Relaxed structures: Im-3m Na(110) on I4/mcm Ta5Ge3(101)

9 cells of Na(110) on 2 of Ta5Ge3(101), with [1-12] along [010]; the film is strained by +4.1% and −1.7% in the plane and −0.5% along its normal. The learned potential PET-MAD placed the film on the substrate, for up to three pairs of terminations. DFT then relaxed up to 6 Å on each side of the interface, with the rest of the substrate held and the rest of the film rigid, and the same atoms of each slab alone.

The interface (Ge36Na36Ta60), relaxed in r2SCAN+rVV10:
132
Lattice="-6.7034 7.5255 0 -8.4484 -7.5255 0 0 0 38.4" pbc="T T F"
Ge -11.344 -3.275 7.509
Ge -3.768 -3.275 7.509
Ta -8.861 -4.019 7.553
Ge -11.989 0.595 7.634
Ge -4.413 0.595 7.634
Ta -7.988 3.506 7.553
Ta -7.922 -6.759 7.825
Ge -7.279 -1.968 7.837
Ta -7.049 0.767 7.825
Ge -6.407 5.558 7.837
Ta -9.767 -1.114 7.98
Ta -2.191 -1.114 7.98
Ta -6.139 -4.413 8.273
Ta -5.266 3.113 8.273
Ta -9.838 1.737 8.746
Ta -2.262 1.737 8.746
Ta -12.649 -1.55 9.291
Ta -5.073 -1.55 9.291
Ge -8.339 -5.22 9.948
Ge -7.466 2.306 9.948
Ta -9.677 -2.921 10.023
Ta -8.804 4.605 10.023
Ta -7.855 -0.316 10.086
Ta -6.982 7.21 10.086
Ge -11.162 3.524 10.184
Ge -3.586 3.524 10.184
Ta -12.63 1.191 10.375
Ta -5.054 1.191 10.375
Ge -10.544 -0.437 10.607
Ge -2.968 -0.437 10.607
Ta -6.92 -3.209 10.975
Ta -6.047 4.317 10.975
Ta -9.663 1.855 11.712
Ta -2.088 1.855 11.712
Ge -13.652 -0.914 12.059
Ge -6.076 -0.914 12.059
Ta -11.539 -2.522 12.365
Ta -3.963 -2.522 12.365
Ge -5.395 -4.805 12.487
Ta -8.746 -1.043 12.487
Ta -1.17 -1.043 12.487
Ge -4.522 2.72 12.487
Ta -7.828 -5.964 12.61
Ta -6.955 1.561 12.61
Ge -9.183 -3.68 12.869
Ge -8.31 3.845 12.869
Ta -11.539 0.206 13.29
Ta -3.963 0.206 13.29
Ta -6.826 -3.068 13.975
Ta -5.954 4.457 13.975
Ge -9.183 0.818 14.396
Ge -1.607 0.818 14.396
Ta -10.537 3.102 14.655
Ta -2.961 3.102 14.655
Ge -6.267 -5.582 14.777
Ta -9.619 -1.82 14.777
Ta -2.043 -1.82 14.777
Ge -5.395 1.943 14.777
Ta -14.39 -0.347 14.873
Ta -6.81 -0.343 14.874
Ge -12.281 -1.945 15.18
Ge -4.704 -1.944 15.183
Ta -8.695 -4.711 15.54
Ta -7.824 2.818 15.54
Ta -11.438 0.339 16.308
Ta -3.867 0.334 16.331
Ge -7.818 -2.429 16.639
Ge -6.944 5.095 16.642
Ta -5.713 -4.052 16.915
Ta -4.831 3.475 16.908
Ge -7.182 -6.362 17.057
Ta -10.502 -2.582 17.147
Ge -6.316 1.168 17.059
Ta -2.926 -2.562 17.157
Ta -8.668 0.043 17.225
Ta -1.075 0.037 17.242
Ge -2.428 2.338 17.315
Ge -10.009 2.353 17.314
Ta -13.303 -1.297 17.906
Ta -5.739 -1.292 17.924
Ta -8.527 -4.599 18.486
Ta -7.655 2.941 18.481
Ta -12.233 1.644 19.02
Ta -4.658 1.635 19.021
Ge -11.013 -0.796 19.086
Ge -3.49 -0.838 19.204
Ta -8.583 -1.758 19.294
Ta -7.728 5.753 19.332
Ta -11.28 -3.638 19.461
Ta -10.449 3.903 19.45
Ge -6.39 -3.374 19.629
Ge -7.066 0.464 19.645
Ge -5.489 4.151 19.599
Ge -14.61 0.448 19.669
Ta -1.949 1.18 19.736
Ta -9.538 1.237 19.758
Na -12.905 -1.316 21.462
Na -5.811 -1.177 21.635
Na -8.627 -4.07 21.74
Na -7.273 2.848 21.689
Na -3.835 2.263 22.209
Na -11.798 2.429 22.162
Na -2.694 -2.17 22.271
Na -9.666 -0.769 22.302
Na -0.394 0.181 22.578
Na -9.137 2.507 24.91
Na -6.286 5.023 24.921
Na -11.271 -3.715 25.048
Na -5.846 1.111 25.033
Na -5.311 -2.947 25.08
Na -11.99 0.076 25.06
Na -8.082 -5.367 25.24
Na -2.642 -0.358 25.249
Na -8.418 -1.447 25.284
Na -8.434 -3.473 28.009
Na -11.607 -1.801 28.009
Na -5.618 -0.965 28.009
Na -14.781 -0.129 28.009
Na -8.791 0.708 28.009
Na -2.802 1.544 28.009
Na -11.965 2.38 28.009
Na -5.975 3.216 28.009
Na -9.149 4.888 28.009
Na -8.26 -5.563 30.951
Na -11.433 -3.891 30.951
Na -5.444 -3.055 30.951
Na -8.617 -1.382 30.951
Na -2.628 -0.546 30.951
Na -11.79 0.29 30.951
Na -5.801 1.126 30.951
Na -8.974 2.798 30.951
Na -6.158 5.307 30.951

The strained slab of Im-3m Na(110) alone (Na36), relaxed in r2SCAN+rVV10:
36
Lattice="-6.7034 7.5255 0 -8.4484 -7.5255 0 0 0 22.4" pbc="T T F"
Na -8.457 -3.55 6.819
Na -11.625 -1.864 6.817
Na -5.643 -1.033 6.822
Na -14.788 -0.176 6.821
Na -8.813 0.646 6.822
Na -2.828 1.483 6.822
Na -11.974 2.323 6.813
Na -5.999 3.168 6.833
Na -9.16 4.842 6.819
Na -8.283 -5.623 9.718
Na -11.467 -3.954 9.71
Na -5.47 -3.119 9.707
Na -8.644 -1.452 9.706
Na -2.652 -0.606 9.709
Na -11.81 0.231 9.7
Na -5.842 1.064 9.708
Na -9.009 2.745 9.701
Na -6.189 5.258 9.708
Na -8.457 -3.535 12.645
Na -11.63 -1.862 12.645
Na -5.641 -1.026 12.645
Na -14.803 -0.19 12.645
Na -8.814 0.646 12.645
Na -2.825 1.482 12.645
Na -11.987 2.318 12.645
Na -5.998 3.155 12.645
Na -9.171 4.827 12.645
Na -8.283 -5.625 15.587
Na -11.456 -3.953 15.587
Na -5.466 -3.116 15.587
Na -8.64 -1.444 15.587
Na -2.65 -0.608 15.587
Na -11.813 0.228 15.587
Na -5.823 1.065 15.587
Na -8.997 2.737 15.587
Na -6.181 5.245 15.587

The interface (Ge36Na36Ta60), relaxed in r2SCAN+rVV10:
132
Lattice="-6.7034 7.5255 0 -8.4484 -7.5255 0 0 0 38.4" pbc="T T F"
Ta -12.715 -1.653 7.299
Ta -5.14 -1.653 7.299
Ge -11.269 -3.674 7.698
Ge -10.396 3.852 7.698
Ge -11.806 0.684 7.792
Ge -4.23 0.685 7.792
Ta -8.826 -4.129 8.074
Ta -7.954 3.397 8.074
Ta -7.7 -6.833 8.4
Ta -6.828 0.693 8.4
Ta -9.964 -1.193 8.461
Ta -2.388 -1.193 8.461
Ta -6.053 -4.481 8.737
Ge -7.392 -2.037 8.678
Ta -5.18 3.045 8.737
Ge -6.519 5.489 8.678
Ta -9.814 1.665 9.258
Ta -2.238 1.665 9.258
Ta -12.563 -1.564 9.912
Ta -4.987 -1.564 9.912
Ge -8.335 -5.23 10.469
Ge -7.463 2.296 10.469
Ta -9.663 -2.919 10.573
Ta -8.79 4.606 10.573
Ta -7.849 -0.298 10.668
Ge -11.129 3.493 10.682
Ge -3.554 3.493 10.682
Ta -6.976 7.228 10.668
Ta -12.625 1.202 10.905
Ta -5.049 1.202 10.905
Ge -10.508 -0.406 11.119
Ge -2.932 -0.406 11.119
Ta -6.925 -3.197 11.449
Ta -6.053 4.329 11.449
Ta -9.658 1.858 12.258
Ta -2.082 1.858 12.258
Ge -13.652 -0.913 12.627
Ge -6.076 -0.913 12.627
Ta -11.539 -2.522 12.886
Ta -3.963 -2.522 12.886
Ge -5.395 -4.805 13.009
Ta -8.746 -1.043 13.009
Ta -1.17 -1.043 13.009
Ge -4.522 2.72 13.009
Ta -7.828 -5.964 13.131
Ta -6.955 1.561 13.131
Ge -9.183 -3.68 13.39
Ge -8.31 3.845 13.39
Ta -11.539 0.206 13.812
Ta -3.963 0.206 13.812
Ta -6.826 -3.068 14.496
Ta -5.954 4.457 14.496
Ge -9.183 0.818 14.917
Ge -1.607 0.818 14.917
Ta -10.543 3.102 15.162
Ta -2.966 3.101 15.162
Ta -9.638 -1.827 15.305
Ta -2.068 -1.826 15.308
Ge -12.973 1.93 15.311
Ge -5.397 1.929 15.309
Ta -14.396 -0.347 15.42
Ta -6.819 -0.347 15.416
Ge -12.291 -1.954 15.694
Ge -4.718 -1.955 15.702
Ta -8.706 -4.716 16.082
Ta -7.836 2.809 16.08
Ta -11.429 0.318 16.822
Ta -3.851 0.318 16.821
Ge -7.805 -2.432 17.148
Ge -6.936 5.093 17.141
Ta -5.712 -4.079 17.459
Ta -4.84 3.444 17.451
Ge -7.193 -6.376 17.61
Ta -10.511 -2.612 17.625
Ta -2.94 -2.609 17.639
Ge -6.316 1.145 17.607
Ta -8.705 -0.002 17.741
Ta -1.131 -0.002 17.741
Ge -10.017 2.311 17.882
Ge -2.438 2.312 17.883
Ta -13.27 -1.318 18.418
Ta -5.691 -1.315 18.432
Ta -8.545 -4.574 19.028
Ta -7.673 2.95 19.001
Ge -10.886 -0.757 19.53
Ta -12.194 1.615 19.524
Ta -4.618 1.6 19.521
Ge -3.299 -0.761 19.563
Ta -8.463 -1.907 19.792
Ta -7.57 5.598 19.791
Ta -11.18 -3.553 19.951
Ta -10.311 3.953 19.973
Ge -8.002 -7.082 20.064
Ge -7.163 0.451 20.078
Ge -5.406 4.089 20.146
Ge -6.293 -3.427 20.16
Na -1.958 1.013 21.411
Na -9.652 0.83 21.564
Na -12.997 -1.047 21.908
Na -5.425 -0.985 21.899
Na -7.226 2.756 22.146
Na -8.559 -4.006 22.294
Na -5.121 -4.536 22.763
Na -4.054 3.012 22.771
Na -8.87 5.498 22.776
Na -8.137 -0.838 24.415
Na -1.262 0.88 25.199
Na -12.188 0.232 25.278
Na -9.257 2.527 25.338
Na -6.36 5.034 25.294
Na -10.848 -3.125 25.397
Na -5.433 1.486 25.435
Na -4.179 -1.766 25.474
Na -6.991 -4.046 25.612
Na -8.904 -3.751 28.258
Na -6.088 -1.243 28.258
Na -10.2 -0.406 28.258
Na -14.312 0.43 28.258
Na -3.272 1.266 28.258
Na -7.384 2.102 28.258
Na -11.496 2.938 28.258
Na -4.568 4.611 28.258
Na -8.68 5.447 28.258
Na -6.848 -4.165 31.2
Na -10.96 -3.329 31.2
Na -4.032 -1.657 31.2
Na -8.144 -0.821 31.2
Na -12.256 0.016 31.2
Na -1.216 0.852 31.2
Na -5.328 1.688 31.2
Na -9.44 2.524 31.2
Na -6.623 5.033 31.2

The interface (Ge36Na36Ta60), relaxed in r2SCAN+rVV10:
132
Lattice="-6.7034 7.5255 0 -8.4484 -7.5255 0 0 0 38.4" pbc="T T F"
Ge -11.983 0.622 7.481
Ge -4.407 0.622 7.481
Ge -11.212 -3.362 7.687
Ge -10.34 4.164 7.687
Ta -7.879 -6.955 7.793
Ta -7.007 0.57 7.793
Ta -9.883 -1.017 7.889
Ta -2.307 -1.017 7.889
Ge -7.477 -2.172 8.048
Ge -6.605 5.353 8.048
Ta -6.135 -4.495 8.172
Ta -5.263 3.03 8.172
Ta -9.797 1.666 8.659
Ta -2.222 1.666 8.659
Ta -12.661 -1.494 9.131
Ta -5.085 -1.494 9.131
Ge -8.322 -5.202 9.777
Ge -7.45 2.324 9.777
Ta -9.615 -2.873 9.956
Ta -7.841 -0.293 10.047
Ta -8.743 4.652 9.956
Ta -6.969 7.232 10.047
Ge -11.142 3.542 10.084
Ge -3.566 3.542 10.084
Ta -12.594 1.222 10.264
Ta -5.018 1.222 10.264
Ge -10.557 -0.449 10.519
Ge -2.981 -0.449 10.519
Ta -6.901 -3.194 10.825
Ta -6.029 4.332 10.825
Ta -9.665 1.854 11.594
Ta -2.089 1.854 11.594
Ge -13.637 -0.916 11.979
Ge -6.061 -0.916 11.979
Ta -11.528 -2.512 12.251
Ta -3.952 -2.512 12.251
Ge -5.387 -4.787 12.382
Ta -8.715 -1.045 12.379
Ge -4.514 2.738 12.382
Ta -7.842 6.481 12.379
Ta -7.828 -5.964 12.5
Ta -6.955 1.561 12.5
Ge -9.183 -3.68 12.759
Ge -8.31 3.845 12.759
Ta -11.539 0.206 13.181
Ta -3.963 0.206 13.181
Ta -6.826 -3.068 13.865
Ta -5.954 4.457 13.865
Ge -9.183 0.818 14.286
Ge -1.607 0.818 14.286
Ta -10.537 3.102 14.545
Ta -2.961 3.102 14.545
Ge -6.267 -5.582 14.668
Ta -9.619 -1.82 14.668
Ta -2.043 -1.82 14.668
Ge -5.395 1.943 14.668
Ta -14.402 -0.341 14.79
Ta -6.826 -0.341 14.79
Ge -12.269 -1.941 15.065
Ge -4.692 -1.94 15.061
Ta -8.695 -4.724 15.443
Ta -7.825 2.812 15.435
Ta -11.411 0.354 16.148
Ta -3.835 0.357 16.146
Ge -7.828 -2.438 16.537
Ge -6.953 5.092 16.543
Ta -5.704 -4.056 16.777
Ta -4.835 3.469 16.774
Ge -7.164 -6.346 16.976
Ta -10.478 -2.593 17.034
Ge -6.309 1.192 16.958
Ta -9.606 4.927 17.031
Ta -8.672 0.048 17.114
Ta -1.086 0.051 17.125
Ge -10.046 2.33 17.294
Ge -2.458 2.334 17.274
Ta -5.722 -1.282 17.732
Ta -13.296 -1.29 17.759
Ta -8.552 -4.581 18.393
Ta -7.695 2.957 18.393
Ge -10.854 -0.751 18.885
Ge -3.277 -0.755 18.869
Ta -4.666 1.556 18.948
Ta -12.238 1.573 18.992
Ta -8.398 -1.736 19.21
Ta -7.534 5.781 19.219
Ta -11.383 -3.544 19.406
Ta -10.489 4.005 19.43
Ge -7.965 -6.969 19.623
Ge -6.41 -3.481 19.571
Ge -7.12 0.6 19.584
Ge -5.562 4.013 19.593
Ta -2.005 1.347 19.832
Ta -9.592 1.35 19.855
Ta -5.463 -1.173 20.343
Ta -13.004 -1.258 20.386
Na -8.339 -4.469 21.647
Na -7.913 3.539 21.77
Na -10.281 -2.057 22.129
Na -2.89 -0.988 22.115
Na -4.283 2.508 22.082
Na -5.157 -3.533 22.42
Na -7.567 0.015 22.533
Na -11.518 0.969 22.452
Na -15.008 -0.151 22.591
Na -12.562 -2.179 24.713
Na -4.988 -0.583 24.941
Na -2.112 2.046 24.884
Na -7.816 -2.95 25.087
Na -6.583 2.586 25.22
Na -9.514 0.106 25.341
Na -10.37 3.501 25.298
Na -13.416 1.29 25.353
Na -7.827 5.996 25.394
Na -8.757 -6.038 28.076
Na -5.941 -3.529 28.076
Na -10.053 -2.693 28.076
Na -3.125 -1.021 28.076
Na -7.237 -0.185 28.076
Na -11.348 0.651 28.076
Na -4.42 2.324 28.076
Na -8.532 3.16 28.076
Na -5.716 5.668 28.076
Na -7.997 -3.107 31.018
Na -12.108 -2.271 31.018
Na -5.18 -0.599 31.018
Na -9.292 0.237 31.018
Na -13.404 1.074 31.018
Na -2.364 1.91 31.018
Na -6.476 2.746 31.018
Na -10.588 3.582 31.018
Na -7.772 6.09 31.018
